Relaxed structures from a DFT study of these cases:
- solid Ga(NH3)Cl3; molecular crystal, 8 formula units per primitive cell, hypothetical packing copied from the Al analogue
- gaseous Ga(NH3)Cl3; 8 formula units per primitive cell, hypothetical packing copied from the Al analogue

They can include metastable forms, forms that only their symmetry keeps from distorting, and reference structures, such as a clean host or a free molecule. Many lattices were held, and may come from another functional.

The crystal (Ga(NH3)Cl3), relaxed in rev-vdW-DF2 with the lattice free:
{"group": "Pbca", "cell": {"a": 9.849, "b": 9.972, "c": 11.547}, "sites": [["Cl", "8c", 0.0444, 0.0807, 0.172], ["Cl", "8c", 0.1477, 0.0677, 0.5657], ["Cl", "8c", 0.2229, 0.6791, 0.8408], ["Ga", "8c", 0.1711, 0.5995, 0.6707], ["H", "8c", 0.0367, 0.7071, 0.5071], ["H", "8c", 0.0373, 0.2431, 0.8676], ["H", "8c", 0.098, 0.6697, 0.0895], ["N", "8c", 0.0557, 0.7354, 0.5915]]}

A free molecule (3 Cl, 1 Ga, 3 H and 1 N atoms), relaxed in rev-vdW-DF2:
8
pbc="F F F"
H 1.413 -0.924 -0.245
H 0.481 -1.21 1.102
H 1.376 0.188 0.992
Cl -1.688 1.446 1.259
Cl 0.247 1.739 -1.855
Cl -1.851 -1.225 -1.265
N 0.814 -0.485 0.46
Ga -0.792 0.472 -0.448

A free molecule (3 Cl, 1 Ga, 3 H and 1 N atoms), relaxed in rev-vdW-DF2:
8
pbc="F F F"
H -1.16 0.331 -1.208
H 0.183 1.305 -1.085
H -1.006 1.377 0.077
Cl 1.88 -1.452 -0.941
Cl 1.297 0.443 2.157
Cl -1.18 -2.026 1.016
N -0.494 0.751 -0.552
Ga 0.48 -0.729 0.536

A free molecule (3 Cl, 1 Ga, 3 H and 1 N atoms), relaxed in rev-vdW-DF2:
8
pbc="F F F"
H 0.365 1.283 1.064
H 1.308 1.057 -0.287
H 1.397 -0.018 0.979
Cl -1.857 0.972 -1.46
Cl 0.426 -1.905 -1.648
Cl -1.661 -1.405 1.339
N 0.765 0.578 0.437
Ga -0.744 -0.562 -0.425
